Relaxed surfaces of CsSb (P212121)

Miller indices refer to the conventional cell with roughly a = 7.5 Å, b = 7.3 Å, c = 13.2 Å. A slab's termination, or an adsorbate's site, needn't be the most stable one. Unless it was free, the lattice is the bulk crystal's, which may come from another functional.

A (101) slab (16 Cs and 16 Sb atoms), relaxed in r2SCAN+rVV10:
32
Lattice="7.3558 0 0 0 15.2747 0 0 0 28.7724" pbc="T T F"
Cs 5.012 8.421 8.283
Cs 4.064 3.383 9.108
Cs 6.173 14.135 9.18
Sb 1.279 8.489 9.582
Sb 0.453 2.16 9.84
Sb 2.434 0.07 9.931
Cs 3.072 11.631 10.711
Sb 6.826 10.327 10.922
Sb 3.193 7.1 11.252
Cs 6.91 5.824 11.749
Sb 6.084 2.128 12.103
Sb 4.167 15.269 12.242
Sb 4.945 8.935 12.593
Cs 2.457 3.334 12.908
Cs 0.536 14.226 13.084
Cs 1.232 8.923 14.019
Cs 4.91 12.103 14.753
Cs 4.214 6.8 15.689
Cs 6.135 2.417 15.864
Sb 1.267 12.091 16.18
Sb 0.489 5.756 16.531
Sb 2.406 3.623 16.669
Cs 3.232 15.201 17.024
Sb 6.871 13.926 17.521
Sb 3.148 10.698 17.851
Cs 6.749 9.395 18.061
Sb 6.112 5.681 18.841
Sb 4.131 3.591 18.933
Sb 4.956 12.537 19.19
Cs 2.495 6.891 19.592
Cs 0.386 2.368 19.664
Cs 1.334 12.605 20.489

A (001) slab (8 Cs and 8 Sb atoms), relaxed in r2SCAN+rVV10:
16
Lattice="7.3558 0 0 0 7.5916 0 0 0 28.8868" pbc="T T F"
Cs 4.368 2.756 8.398
Sb 0.595 3.197 9.611
Cs 2.303 6.55 9.954
Sb 6.112 5.241 10.518
Sb 2.483 2.416 11.607
Cs 6.169 1.098 12.296
Sb 4.23 4.485 12.567
Cs 0.512 4.618 13.9
Cs 3.166 0.822 14.987
Sb 6.803 0.689 16.32
Cs 4.865 4.894 16.591
Sb 1.195 6.212 17.28
Sb 4.922 1.446 18.369
Cs 1.374 2.754 18.933
Sb 3.083 6.992 19.275
Cs 6.666 6.552 20.489

A (102) slab (24 Cs and 24 Sb atoms), relaxed in r2SCAN+rVV10 with the first 20 atoms held:
48
Lattice="7.3558 0 0 0 20.1548 0 0 0 31.5546" pbc="T T F"
Sb 6.828 13.698 12.5
Cs 4.225 6.537 13.183
Cs 0.547 17.977 13.38
Sb 3.15 10.815 14.062
Sb 0.528 5.618 14.243
Sb 4.846 13.077 14.489
Cs 6.195 2.265 14.845
Sb 2.51 3.731 15.128
Cs 6.809 9.888 15.116
Cs 4.839 16.677 15.652
Cs 1.161 13.555 15.903
Cs 3.131 0.19 16.439
Sb 6.188 6.346 16.427
Cs 2.517 7.812 16.71
Sb 1.168 17.155 17.066
Sb 4.206 4.46 17.311
Sb 6.828 19.417 17.493
Cs 4.225 12.256 18.175
Cs 0.547 3.541 18.372
Sb 3.15 16.534 19.054
Cs 4.171 0.937 8.19
Sb 0.52 20.117 9.298
Sb 3.438 4.878 9.426
Sb 4.801 7.182 9.457
Cs 6.226 16.777 9.628
Cs 7.061 4.019 9.917
Sb 2.496 18.153 10.008
Cs 1.151 7.823 10.676
Cs 4.905 10.889 10.68
Sb 6.164 0.59 11.471
Cs 3.07 14.731 11.626
Cs 2.55 1.969 11.852
Sb 1.196 11.446 12.021
Sb 4.219 18.75 12.232
Sb 0.541 11.482 19.322
Sb 4.874 18.787 19.534
Cs 6.228 8.108 19.703
Cs 6.747 15.502 19.929
Sb 2.486 9.487 20.084
Cs 4.829 2.254 20.879
Cs 1.227 19.343 20.875
Sb 6.174 12.079 21.546
Cs 3.383 6.059 21.637
Cs 2.548 13.455 21.927
Sb 1.123 2.895 22.097
Sb 7.116 5.199 22.128
Sb 4.198 10.115 22.256
Cs 0.493 9.14 23.365
